Relaxed surfaces of Ta5Nb3O12 (P1)

Miller indices refer to the conventional cell with roughly a = 6.7 Å, b = 6.7 Å, c = 6.7 Å, alpha = 73.7°, beta = 73.7°, gamma = 73.7°. A slab's termination, or an adsorbate's site, needn't be the most stable one. Unless it was free, the lattice is the bulk crystal's, which may come from another functional.

A (001) slab (6 Nb, 24 O and 10 Ta atoms), relaxed in r2SCAN with the first 16 atoms held:
40
Lattice="6.7124 0 0 1.8745 6.4663 0 0 0 26.5301" pbc="T T F"
Ta 3.016 6.241 10.83
O 4.949 5.416 11.245
O 2.701 4.046 11.399
O 6.542 2.986 11.765
Ta 1.744 2.235 11.92
Ta 4.754 3.633 11.858
O 3.783 1.815 12.394
O 0.969 0.426 12.793
O 4.576 3.919 13.737
O 1.764 2.547 14.149
Ta 3.807 2.139 14.629
Ta 0.793 0.722 14.685
O 5.729 1.393 14.78
O 2.845 0.341 15.169
O 2.444 5.419 15.291
Nb 4.41 4.59 15.717
O 2.688 2.344 7.527
O 6.7 0.951 7.828
Ta 2.022 0.696 8.286
O 5.828 6.439 8.552
O 3.013 5.264 8.837
Ta 7.729 5.924 8.81
O 7.407 4.005 9.053
Nb 2.586 3.12 9.314
Nb 6.763 2.073 9.76
O 4.57 2.703 9.986
Nb 3.649 0.827 10.5
O 5.742 0.177 10.625
O 6.519 4.093 15.945
Nb 1.884 3.536 16.044
O 0.981 1.636 16.567
Nb 5.474 2.262 16.786
Ta 2.94 1.228 17.229
O 4.814 0.358 17.486
Ta 6.329 4.903 17.713
O 4.354 5.592 17.768
O 1.568 4.397 17.953
Ta 3.482 3.672 18.252
O 5.535 3.408 18.696
O 2.811 2.011 19.001

A (001) slab (12 Nb, 48 O and 20 Ta atoms), relaxed in r2SCAN with the first 26 atoms held:
80
Lattice="8.0757 0 0 -0.0335 10.7492 0 0 0 27.4749" pbc="T T F"
O 6.514 3.723 11.765
O 2.46 9.097 11.765
Ta 4.766 2.64 11.92
Ta 0.027 4.766 11.858
Ta 0.711 8.014 11.92
Ta 4.049 10.141 11.858
O 3.208 1.258 12.394
O 7.229 6.633 12.394
O 3.782 4.343 12.793
O 7.803 9.718 12.793
O 0.363 4.737 13.737
O 4.384 10.112 13.737
O 5.004 2.436 14.149
O 0.949 7.811 14.149
Ta 3.453 1.045 14.629
Ta 7.475 6.42 14.629
Ta 4.124 4.307 14.685
Ta 0.07 9.681 14.685
O 5.725 5.328 14.78
O 1.671 10.703 14.78
O 2.59 2.892 15.169
O 6.611 8.267 15.169
O 6.896 0.171 15.291
O 2.842 5.546 15.291
Nb 1 4.469 15.717
Nb 5.021 9.843 15.717
O 0.206 7.252 7.533
O 4.718 4.92 7.82
O 0.71 10.221 7.82
Ta 7.367 8.782 8.303
Ta 3.346 3.377 8.362
O 1.631 2.243 8.522
O 5.618 7.669 8.526
Ta 0.087 1.06 8.814
Ta 4.088 6.508 8.778
O 2.379 5.3 8.934
O 6.378 10.625 8.864
O 6.816 2.463 9.027
O 2.736 7.879 8.998
Nb 4.97 1.517 9.335
Nb 0.891 6.859 9.31
Nb 5.64 4.101 9.731
Nb 1.564 9.524 9.772
O 3.459 0.102 9.998
O 7.469 5.49 9.977
Nb 2.495 1.943 10.515
Nb 6.51 7.343 10.512
O 4.679 6.028 10.553
O 0.664 0.703 10.651
Ta 3.1 4.587 10.845
Ta 7.119 9.995 10.861
O 1.326 3.524 11.268
O 5.334 8.887 11.268
O 1.576 6.169 11.412
O 5.641 0.742 11.56
O 7.395 3.101 15.946
Nb 5.736 1.754 16.042
Nb 1.712 7.157 16.072
O 3.43 8.634 16.124
O 4.737 3.603 16.557
O 0.664 8.992 16.56
Nb 6.544 5.028 16.782
Nb 2.514 10.362 16.817
Ta 3.234 2.291 17.229
Ta 7.22 7.65 17.209
O 1.42 1.298 17.493
O 5.446 6.63 17.473
Ta 0.126 2.765 17.698
O 5.705 9.233 17.673
O 1.846 3.922 17.795
O 6.598 1.478 17.917
O 2.528 6.837 17.977
Ta 4.864 0.387 18.24
Ta 0.787 5.758 18.244
Ta 4.158 7.882 18.385
O 3.32 9.731 18.594
O 7.42 4.267 18.666
O 3.941 1.921 18.988
O 7.958 7.31 18.966
O 4.499 7.563 20.035

A (010) slab (6 Nb, 24 O and 10 Ta atoms), relaxed in r2SCAN with the first 16 atoms held:
40
Lattice="6.7133 0 0 1.8491 6.4527 0 0 0 26.5907" pbc="T T F"
Nb 3.066 6.175 10.842
O 5.074 5.377 11.265
O 2.809 3.979 11.401
O 6.582 2.9 11.73
Nb 1.822 2.168 11.936
Ta 4.809 3.594 11.874
O 3.903 1.717 12.381
O 1.061 0.34 12.841
O 4.674 3.834 13.75
O 1.874 2.475 14.221
Ta 3.932 2.037 14.647
Ta 0.939 0.608 14.701
O 5.864 1.304 14.84
O 2.96 0.238 15.157
O 2.533 5.286 15.333
Nb 4.535 4.481 15.745
O 2.808 2.301 7.541
O 6.753 0.984 7.926
Ta 2.148 0.662 8.313
O 3.144 5.204 8.716
O 5.913 6.395 8.652
Ta 7.921 5.856 8.861
O 7.467 3.942 9.089
Nb 2.69 3.093 9.321
Ta 6.879 2.098 9.782
O 4.672 2.642 9.981
Ta 3.755 0.789 10.504
O 5.823 0.302 10.595
O 6.65 3.912 15.969
Ta 2.006 3.418 16.099
O 1.082 1.557 16.595
Ta 5.596 2.115 16.804
Nb 3.073 1.113 17.258
O 5.011 0.269 17.488
Ta 6.406 4.805 17.708
O 4.479 5.464 17.835
O 1.684 4.263 17.928
Nb 3.615 3.539 18.29
O 5.753 3.214 18.635
O 2.955 1.875 19.033

A (100) slab (6 Nb, 24 O and 10 Ta atoms), relaxed in r2SCAN with the first 16 atoms held:
40
Lattice="6.7133 0 0 -1.9177 6.4536 0 0 0 26.5263" pbc="T T F"
Ta 4.833 5.256 10.803
O 4.595 3.178 11.23
O 2.662 4.943 11.346
O 2.688 1.003 11.704
Ta 2.823 2.886 11.876
Nb 0.631 5.369 11.903
O 0.823 3.264 12.355
O -1.371 5.597 12.777
O 3.088 3.094 13.749
O 0.905 5.464 14.187
Nb 1.08 3.334 14.62
Ta -1.116 5.828 14.647
O 0.924 1.249 14.789
O -0.956 3.765 15.176
O 3.809 5.542 15.296
Ta 3.597 3.442 15.717
O 1.074 4.471 7.532
O 0.883 0.318 7.871
Nb -0.727 4.657 8.265
O 5.835 2.591 8.58
Ta 5.907 0.595 8.809
O 3.872 4.966 8.785
O 3.944 0.408 9.055
Ta 1.753 4.795 9.307
Ta 1.973 0.487 9.752
O 1.907 2.783 9.936
Nb -0.161 3.138 10.475
O -0.09 0.965 10.595
O 3.767 1.275 15.915
Ta 1.875 5.568 16.048
O -0.179 5.911 16.569
Nb 1.682 1.758 16.776
Ta -0.037 3.906 17.215
O -0.329 1.868 17.483
Ta 4.432 1.668 17.722
O 4.546 3.751 17.721
O 2.574 6.125 17.929
Nb 2.439 4.058 18.269
O 2.778 1.988 18.697
O 0.636 4.234 18.992

A (01-1) slab (9 Nb, 36 O and 15 Ta atoms), relaxed in r2SCAN with the first 26 atoms held:
60
Lattice="6.7124 0 0 2.9885 10.1131 0 0 0 28.392" pbc="T T F"
O 2.928 6.743 11.727
O 1.25 1.253 11.764
Nb 5.574 4.168 11.768
Ta 6.03 0.864 12.603
O 3.608 3.783 12.617
O 4.948 8.408 12.646
O 5.74 5.924 12.902
O 4.033 0.891 13.274
Ta 2.908 8.373 13.278
Nb 1.834 0.254 13.519
O 5.884 2.772 13.577
O 7.706 7.881 13.866
Ta 3.832 2.774 14.192
Ta 5.918 7.316 14.196
O 2.055 2.19 14.534
O 3.865 7.278 14.812
Nb 7.92 9.826 14.874
Ta 6.845 1.699 15.117
O 5.738 9.198 15.089
O 4.008 4.182 15.49
O 4.803 1.678 15.747
O 6.113 6.301 15.785
Nb 3.725 9.216 15.788
Ta 4.18 5.913 16.623
O 8.471 8.831 16.638
O 6.822 3.343 16.666
O 4.037 4.157 7.617
O 5.98 6.269 7.846
Ta 4.183 5.915 8.515
O 8.282 9.062 8.681
O 6.825 3.292 8.799
Ta 4.753 3.364 9.192
O 2.155 5.962 9.239
Nb 6.689 5.453 9.414
O 3.992 7.806 9.564
O 2.879 2.846 9.869
Ta 8.714 7.997 9.971
Ta 1.061 2.537 10.323
O 6.899 7.219 10.498
O 5.708 2.245 10.853
Nb 3.04 4.867 10.874
Ta 4.967 6.831 11.073
O 7.614 4.207 11.235
O 8.884 9.243 11.494
O 0.889 0.899 16.894
O 2.21 5.771 17.019
Ta 4.779 3.277 17.462
Nb 6.805 5.339 17.55
O 3.996 7.768 17.55
O 2.979 2.724 17.956
Ta 8.488 7.483 18.049
Ta 0.998 2.529 18.165
O 6.634 7.45 18.558
O 5.861 2.202 18.898
Nb 2.585 4.704 18.86
Ta 4.868 6.715 19.13
O 2.816 6.727 19.577
Nb 6.133 4.128 19.821
O 1.383 3.351 19.984
O 5.165 5.577 20.668
